Relaxed structures from a DFT study of an adlayer of TiCp on Si/Ti-terminated C54-TiSi2(131) (axes a < b < c)

They can include metastable forms and reference structures, such as a clean host or a free molecule. Learned potentials proposed many of the starting structures, and made any amorphous part.

A slab (C30H30Si48Ti30, net moment 0.8 μB), relaxed in rev-vdW-DF2 with the first 36 atoms held:
138
Lattice="11.2998 0 0 -0.3276 9.7828 0 0 0 27.5" pbc="T T F"
Ti 2.534 0.134 6.02
Si -0.004 1.211 6
Si 8.731 2.317 6.04
Ti 6.192 3.394 6.02
Si 3.653 4.472 6
Si 1.088 5.578 6.04
Ti 9.849 6.655 6.02
Si 7.311 7.733 6
Si 4.746 8.839 6.04
Si 6.667 0.95 6.575
Si 4.103 2.057 6.615
Ti 1.564 3.134 6.595
Si 10.325 4.211 6.575
Si 7.76 5.317 6.615
Ti 5.221 6.395 6.595
Si 2.682 7.472 6.575
Si 0.117 8.578 6.615
Ti 8.879 9.656 6.595
Si 4.083 0.167 8.302
Si 1.518 1.274 8.342
Ti 10.279 2.351 8.322
Si 7.74 3.428 8.302
Si 5.175 4.535 8.342
Ti 2.636 5.612 8.322
Si 0.098 6.689 8.302
Si 8.832 7.796 8.342
Ti 6.294 8.873 8.322
Si 8.189 1.013 8.918
Ti 5.651 2.09 8.898
Si 3.112 3.168 8.878
Si 0.547 4.274 8.918
Ti 9.308 5.351 8.898
Si 6.769 6.428 8.878
Si 4.204 7.535 8.918
Ti 1.666 8.612 8.898
Si 10.427 9.69 8.878
Si 0.523 2.402 10.634
Ti 6.729 4.596 10.639
Si 4.192 5.695 10.645
Si 7.826 8.916 10.591
Si 5.587 0.239 10.658
Ti 3.034 1.323 10.7
Si 9.243 3.524 10.68
Si 1.614 6.77 10.677
Ti 10.357 7.84 10.688
Si 7.175 2.15 11.125
Ti 9.734 1.062 11.202
Si 4.646 3.25 11.172
Ti 2.104 4.32 11.198
Si 10.842 5.387 11.17
Si 3.224 8.64 11.23
Si 0.628 9.772 11.244
Si 8.27 6.519 11.269
Ti 5.756 7.603 11.317
Si 4.657 1.305 12.829
Ti 7.155 0.305 12.857
Si 5.724 5.681 12.949
Si 1.948 2.532 13.024
Ti 10.776 3.532 12.968
Si 8.26 4.676 12.991
Ti 3.19 6.794 13.027
Si 0.657 7.925 12.982
Si 9.252 8.991 12.955
Si 8.657 2.288 13.29
Si 3.762 4.206 13.251
Si 1.075 5.398 13.316
Si 11.127 1.014 13.435
Ti 6.167 3.217 13.441
Ti 2.529 0.048 13.47
Ti 9.873 6.616 13.45
Si 7.236 7.534 13.611
Si 4.902 8.62 13.73
H 4.184 6.307 14.879
H 7.789 0.879 14.991
H 3.15 9.517 15.143
H 10.785 4.637 15.155
H 8.194 9.061 15.249
Ti 5.186 0.893 15.303
H 6.891 3.494 15.32
Ti 1.205 6.818 15.288
Ti 1.131 1.845 15.41
H 3.698 2.644 15.37
H 9.056 6.408 15.362
Ti 10.856 9.057 15.354
C 2.8 0.573 15.607
C 3.33 6.348 15.593
Ti 9.644 1.839 15.687
H 2.606 4.226 15.683
C 9.522 7.359 15.732
C 6.507 2.538 15.762
H 8.234 4.56 15.837
C 7.339 1.322 15.916
C 10.352 4.02 15.948
C 3.269 1.894 16.059
C 2.642 5.212 16.136
C 8.668 8.514 16.1
Ti 6.518 8.016 16.331
C 9.008 4.018 16.366
H 3.615 8.39 16.448
C 3.111 7.433 16.492
C 1.801 0.149 16.584
H 1.217 8.857 16.642
C 10.594 7.308 16.723
C 11.091 3.181 16.837
C 6.694 0.471 16.923
C 5.69 2.562 16.943
H 0.876 3.28 16.969
H 6.815 4.967 16.96
H 11.047 6.354 17.031
C 9.386 9.268 17.136
H 5.043 3.393 17.215
C 2.688 2.13 17.348
C 1.966 5.629 17.303
C 6.65 5.886 17.501
C 2.256 7.002 17.519
H 6.974 9.545 17.535
C 5.755 1.332 17.607
C 8.904 3.247 17.555
H 4.448 5.919 17.566
C 10.448 8.452 17.585
H 9.289 0.305 17.718
C 1.823 1.083 17.675
C 5.377 6.414 17.798
C 10.178 2.73 17.852
H 2.838 3.032 17.943
H 1.313 5.024 17.929
H 7.991 3.051 18.112
H 8.699 6.56 18.084
C 7.626 6.712 18.105
H 1.891 7.607 18.347
H -0.196 8.688 18.422
H 5.135 1.038 18.453
C 5.548 7.606 18.541
H 1.184 1.052 18.556
H 10.426 2.081 18.689
C 6.948 7.775 18.748
H 4.755 8.246 18.923
H 7.424 8.572 19.317

A slab (C30H30Si48Ti30, net moment 0.6 μB), relaxed in rev-vdW-DF2 with the first 36 atoms held:
138
Lattice="11.2998 0 0 -0.3276 9.7828 0 0 0 27.5" pbc="T T F"
Ti 2.534 0.134 6.02
Si -0.004 1.211 6
Si 8.731 2.317 6.04
Ti 6.192 3.394 6.02
Si 3.653 4.472 6
Si 1.088 5.578 6.04
Ti 9.849 6.655 6.02
Si 7.311 7.733 6
Si 4.746 8.839 6.04
Si 6.667 0.95 6.575
Si 4.103 2.057 6.615
Ti 1.564 3.134 6.595
Si 10.325 4.211 6.575
Si 7.76 5.317 6.615
Ti 5.221 6.395 6.595
Si 2.682 7.472 6.575
Si 0.117 8.578 6.615
Ti 8.879 9.656 6.595
Si 4.083 0.167 8.302
Si 1.518 1.274 8.342
Ti 10.279 2.351 8.322
Si 7.74 3.428 8.302
Si 5.175 4.535 8.342
Ti 2.636 5.612 8.322
Si 0.098 6.689 8.302
Si 8.832 7.796 8.342
Ti 6.294 8.873 8.322
Si 8.189 1.013 8.918
Ti 5.651 2.09 8.898
Si 3.112 3.168 8.878
Si 0.547 4.274 8.918
Ti 9.308 5.351 8.898
Si 6.769 6.428 8.878
Si 4.204 7.535 8.918
Ti 1.666 8.612 8.898
Si 10.427 9.69 8.878
Si 0.528 2.4 10.623
Ti 6.726 4.578 10.632
Si 4.19 5.666 10.619
Si 7.826 8.91 10.586
Si 5.58 0.249 10.675
Ti 3.042 1.327 10.689
Si 9.247 3.524 10.675
Si 1.61 6.764 10.658
Ti 10.359 7.839 10.671
Si 7.183 2.142 11.148
Ti 9.736 1.064 11.21
Ti 2.092 4.325 11.238
Si 10.86 5.396 11.182
Si 3.215 8.653 11.201
Si 4.624 3.265 11.261
Si 8.279 6.494 11.271
Ti 5.741 7.595 11.302
Si 0.634 9.775 11.256
Si 4.658 1.279 12.825
Ti 7.134 0.277 12.867
Ti 10.79 3.516 12.894
Si 5.673 5.663 12.927
Ti 3.144 6.775 12.906
Si 0.652 7.901 12.912
Si 9.279 8.968 12.926
Si 2.002 2.498 12.998
Si 8.274 4.631 13.017
Si 8.697 2.234 13.375
Si 11.088 1.039 13.485
Ti 6.181 3.201 13.464
Si 3.703 4.324 13.484
Si 1.096 5.313 13.482
Ti 9.897 6.58 13.457
Si 7.248 7.524 13.504
Ti 2.21 9.781 13.509
Si 4.86 8.48 13.848
H 7.803 0.751 14.999
H 8.294 9.01 15.11
Ti 1.353 7.017 15.221
H 3.131 9.476 15.225
Ti 5.173 0.897 15.29
H 3.68 2.666 15.285
H 7.084 3.379 15.28
H 9.108 6.365 15.307
Ti 10.882 9.043 15.345
Ti 1.167 1.931 15.371
C 2.787 0.584 15.628
H 9.82 4.633 15.618
C 6.584 2.47 15.721
H 7.056 5.263 15.699
C 9.582 7.318 15.686
C 7.33 1.204 15.901
Ti 9.645 1.63 15.894
C 3.297 1.922 16.011
Ti 6.493 8.098 15.997
C 8.712 8.47 16
H 4.503 5.922 16.065
C 9.835 3.917 16.434
H 2.519 4.904 16.411
C 6.68 5.877 16.515
H 0.705 3.558 16.635
H 3.11 7.537 16.569
C 1.856 0.216 16.688
C 5.321 6.261 16.691
C 10.592 7.269 16.738
C 10.99 3.147 16.81
H 1.241 8.948 16.837
C 6.639 0.414 16.926
C 5.769 2.566 16.902
H -0.139 6.372 17.027
C 9.365 9.233 17.069
H 5.177 3.444 17.155
C 2.177 5.584 17.195
C 2.41 6.998 17.231
C 2.801 2.216 17.323
C 8.773 3.562 17.278
H 7.773 3.965 17.258
C 7.448 6.486 17.543
H 6.825 9.41 17.529
C 5.763 1.348 17.589
C 10.412 8.408 17.57
H 9.178 0.185 17.701
H 8.514 6.372 17.708
C 2.007 1.162 17.754
C 5.272 7.156 17.799
C 10.578 2.328 17.924
H 3.01 3.124 17.886
C 9.213 2.568 18.173
H 4.396 7.623 18.227
C 6.585 7.281 18.318
H 5.123 1.103 18.436
C 1.582 5.23 18.424
H -0.273 8.635 18.437
H 11.181 1.627 18.477
C 2.008 7.465 18.517
H 1.563 1.09 18.742
H 1.23 4.243 18.715
H 8.597 2.078 18.926
H 2.093 8.49 18.874
C 1.495 6.384 19.234
H 6.876 7.883 19.177
H 1.066 6.425 20.234

A slab (C30H30Si48Ti30), relaxed in rev-vdW-DF2 with the first 36 atoms held:
138
Lattice="11.2998 0 0 -0.3276 9.7828 0 0 0 27.5" pbc="T T F"
Ti 2.534 0.134 6.02
Si -0.004 1.211 6
Si 8.731 2.317 6.04
Ti 6.192 3.394 6.02
Si 3.653 4.472 6
Si 1.088 5.578 6.04
Ti 9.849 6.655 6.02
Si 7.311 7.733 6
Si 4.746 8.839 6.04
Si 6.667 0.95 6.575
Si 4.103 2.057 6.615
Ti 1.564 3.134 6.595
Si 10.325 4.211 6.575
Si 7.76 5.317 6.615
Ti 5.221 6.395 6.595
Si 2.682 7.472 6.575
Si 0.117 8.578 6.615
Ti 8.879 9.656 6.595
Si 4.083 0.167 8.302
Si 1.518 1.274 8.342
Ti 10.279 2.351 8.322
Si 7.74 3.428 8.302
Si 5.175 4.535 8.342
Ti 2.636 5.612 8.322
Si 0.098 6.689 8.302
Si 8.832 7.796 8.342
Ti 6.294 8.873 8.322
Si 8.189 1.013 8.918
Ti 5.651 2.09 8.898
Si 3.112 3.168 8.878
Si 0.547 4.274 8.918
Ti 9.308 5.351 8.898
Si 6.769 6.428 8.878
Si 4.204 7.535 8.918
Ti 1.666 8.612 8.898
Si 10.427 9.69 8.878
Ti 6.719 4.575 10.626
Si 4.172 5.659 10.604
Si 7.82 8.907 10.573
Si 5.584 0.251 10.668
Ti 3.035 1.331 10.698
Si 0.532 2.406 10.659
Si 9.264 3.53 10.684
Si 1.606 6.773 10.661
Ti 10.351 7.825 10.653
Si 7.186 2.151 11.141
Ti 9.733 1.056 11.2
Si 10.866 5.4 11.231
Si 8.271 6.483 11.247
Si 3.223 8.64 11.154
Si 0.621 9.747 11.246
Si 4.606 3.282 11.28
Ti 2.076 4.35 11.329
Ti 5.731 7.587 11.258
Ti 7.15 0.292 12.845
Si 4.684 1.298 12.814
Si 5.637 5.657 12.886
Ti 3.17 6.801 12.887
Si 9.271 8.931 12.876
Si 1.993 2.485 13.042
Ti 10.828 3.568 12.99
Si 8.251 4.649 13.02
Si 0.694 7.817 13.042
Si 8.71 2.253 13.335
Ti 2.558 0.015 13.391
Si 7.203 7.523 13.447
Si 11.068 0.987 13.463
Ti 6.182 3.213 13.472
Si 3.681 4.315 13.524
Ti 9.854 6.572 13.476
Si 4.88 8.533 13.736
Si 1.103 5.493 13.778
H 7.817 0.858 14.998
H 8.23 9.074 15.008
H 3.249 9.336 15.05
Ti 5.189 0.913 15.286
H 7.058 3.454 15.293
H 8.858 6.373 15.252
Ti 10.829 8.853 15.307
Ti 1.169 1.636 15.392
H 9.976 4.393 15.39
C 2.823 0.34 15.517
H 3.515 2.51 15.495
C 9.378 7.301 15.636
C 6.573 2.539 15.741
H 7.027 5.316 15.815
H 4.483 5.978 15.825
C 7.32 1.28 15.901
Ti 9.653 1.661 15.855
Ti 6.409 8.171 15.914
C 8.588 8.523 15.917
C 3.269 1.624 16.119
C 10.069 3.898 16.386
Ti 0.454 5.524 16.385
H 2.9 6.931 16.413
H 1.361 8.457 16.411
H 0.92 3.25 16.503
C 5.203 6.353 16.546
C 1.544 9.544 16.468
C 6.567 5.964 16.557
C 11.14 2.936 16.712
H 3.136 4.272 16.746
C 10.325 7.143 16.758
C 6.655 0.482 16.921
C 5.758 2.618 16.922
C 9.281 9.259 16.973
H 5.147 3.481 17.184
C 8.957 3.616 17.229
H 7.99 4.1 17.191
C 2.402 6.332 17.163
C 2.499 4.927 17.331
H 10.265 6.135 17.336
C 2.753 1.649 17.465
C 10.242 8.362 17.52
H 6.833 9.451 17.481
H 9.127 0.246 17.592
C 5.782 1.397 17.605
C 7.208 6.628 17.636
C 5.018 7.309 17.591
C 1.97 0.532 17.687
C 10.662 2.247 17.898
H 8.251 6.547 17.923
H 4.108 7.83 17.865
C 1.459 6.815 18.097
H 2.95 2.43 18.194
C 9.336 2.642 18.163
C 6.255 7.45 18.267
H 1.228 7.853 18.274
H 11.209 1.495 18.448
C 1.591 4.56 18.363
H 10.811 8.582 18.419
H 5.16 1.134 18.459
H 1.47 0.309 18.628
H 1.38 3.562 18.725
C 0.93 5.715 18.815
H 8.688 2.235 18.94
H 6.442 8.098 19.123
H 0.162 5.752 19.586

A slab (C30H30Si48Ti30, net moment 0.6 μB), relaxed in rev-vdW-DF2 with the first 36 atoms held:
138
Lattice="11.2998 0 0 -0.3276 9.7828 0 0 0 27.5" pbc="T T F"
Ti 2.534 0.134 6.02
Si -0.004 1.211 6
Si 8.731 2.317 6.04
Ti 6.192 3.394 6.02
Si 3.653 4.472 6
Si 1.088 5.578 6.04
Ti 9.849 6.655 6.02
Si 7.311 7.733 6
Si 4.746 8.839 6.04
Si 6.667 0.95 6.575
Si 4.103 2.057 6.615
Ti 1.564 3.134 6.595
Si 10.325 4.211 6.575
Si 7.76 5.317 6.615
Ti 5.221 6.395 6.595
Si 2.682 7.472 6.575
Si 0.117 8.578 6.615
Ti 8.879 9.656 6.595
Si 4.083 0.167 8.302
Si 1.518 1.274 8.342
Ti 10.279 2.351 8.322
Si 7.74 3.428 8.302
Si 5.175 4.535 8.342
Ti 2.636 5.612 8.322
Si 0.098 6.689 8.302
Si 8.832 7.796 8.342
Ti 6.294 8.873 8.322
Si 8.189 1.013 8.918
Ti 5.651 2.09 8.898
Si 3.112 3.168 8.878
Si 0.547 4.274 8.918
Ti 9.308 5.351 8.898
Si 6.769 6.428 8.878
Si 4.204 7.535 8.918
Ti 1.666 8.612 8.898
Si 10.427 9.69 8.878
Si 0.529 2.388 10.578
Si 9.254 3.483 10.619
Si 4.194 5.672 10.642
Si 7.81 8.917 10.596
Si 5.583 0.247 10.682
Ti 3.058 1.322 10.696
Ti 6.716 4.588 10.671
Si 1.615 6.769 10.655
Ti 10.353 7.85 10.665
Si 10.832 5.411 11.118
Ti 9.733 1.043 11.194
Si 7.199 2.137 11.174
Ti 2.105 4.312 11.207
Si 3.21 8.632 11.232
Si 0.639 9.758 11.239
Si 4.633 3.243 11.285
Si 8.248 6.545 11.272
Ti 5.725 7.609 11.339
Si 8.351 4.529 12.715
Ti 10.816 3.529 12.823
Ti 7.143 0.257 12.865
Si 4.653 1.322 12.964
Si 1.952 2.533 13.041
Si 5.579 5.699 12.985
Ti 3.131 6.787 13.028
Si 0.6 7.896 12.991
Si 9.288 8.954 12.993
Si 0.955 5.527 13.249
Si -0.027 1.056 13.341
Si 8.806 2.067 13.404
Ti 2.499 0.063 13.473
Ti 6.256 3.247 13.536
Si 3.662 4.284 13.526
Ti 9.816 6.482 13.491
Si 7.252 7.565 13.568
Si 4.864 8.645 13.819
H 7.014 4.76 14.376
H 3.089 7.531 14.936
Ti 8.512 3.827 15.133
H 8.514 0.254 15.234
H -0.006 3.8 15.208
Ti 10.891 9.101 15.17
H 1.544 9.294 15.223
Ti 3.361 2.359 15.331
H 10.338 6.438 15.332
Ti 5.536 0.936 15.379
Ti 1.854 4.656 15.449
H 0.427 2.037 15.626
C 2.78 6.717 15.636
H 8.582 7.446 15.594
C 2.135 0.582 15.671
C 6.471 2.831 15.672
C 9.847 5.454 15.668
C 10.733 4.348 16.012
H 4.718 5.725 16.026
C 8.837 9.598 16.018
C 1.337 1.715 16.113
H 4.557 3.887 16.095
H 0.659 7.251 16.057
Ti 6.701 8.498 16.101
C 9.084 8.209 16.208
C 3.681 5.861 16.32
H 8.323 1.797 16.395
C 1.559 6.72 16.358
C 5.299 3.158 16.464
C 3.243 0.479 16.61
C 7.367 2.245 16.631
H 3.545 9.377 16.648
C 8.834 5.458 16.704
C 10.077 0.515 16.85
H 7.967 6.102 16.757
H 10.151 1.586 16.913
C 10.267 3.764 17.225
C 10.106 8.068 17.195
C 1.924 2.242 17.303
C 3.017 5.332 17.45
C 1.7 5.861 17.48
H 4.01 7.832 17.505
C 3.056 1.468 17.617
C 9.121 4.455 17.643
H 10.483 7.133 17.594
C 10.531 9.358 17.563
C 5.043 8.05 17.745
H 10.743 2.968 17.785
C 5.633 3.042 17.863
H 1.537 3.058 17.91
H 5.934 5.996 17.863
C 6.884 2.475 17.962
C 6.048 7.075 17.959
C 5.604 9.337 17.988
H 5.397 0.494 18.065
H 3.44 4.638 18.171
H 0.931 5.624 18.213
H 0.048 9.59 18.246
C 7.216 7.752 18.388
C 6.956 9.136 18.394
H 3.706 1.638 18.467
H 8.526 4.232 18.523
H 8.007 0.123 18.641
H 8.161 7.288 18.649
H 5.007 3.324 18.709
H 7.392 2.205 18.887
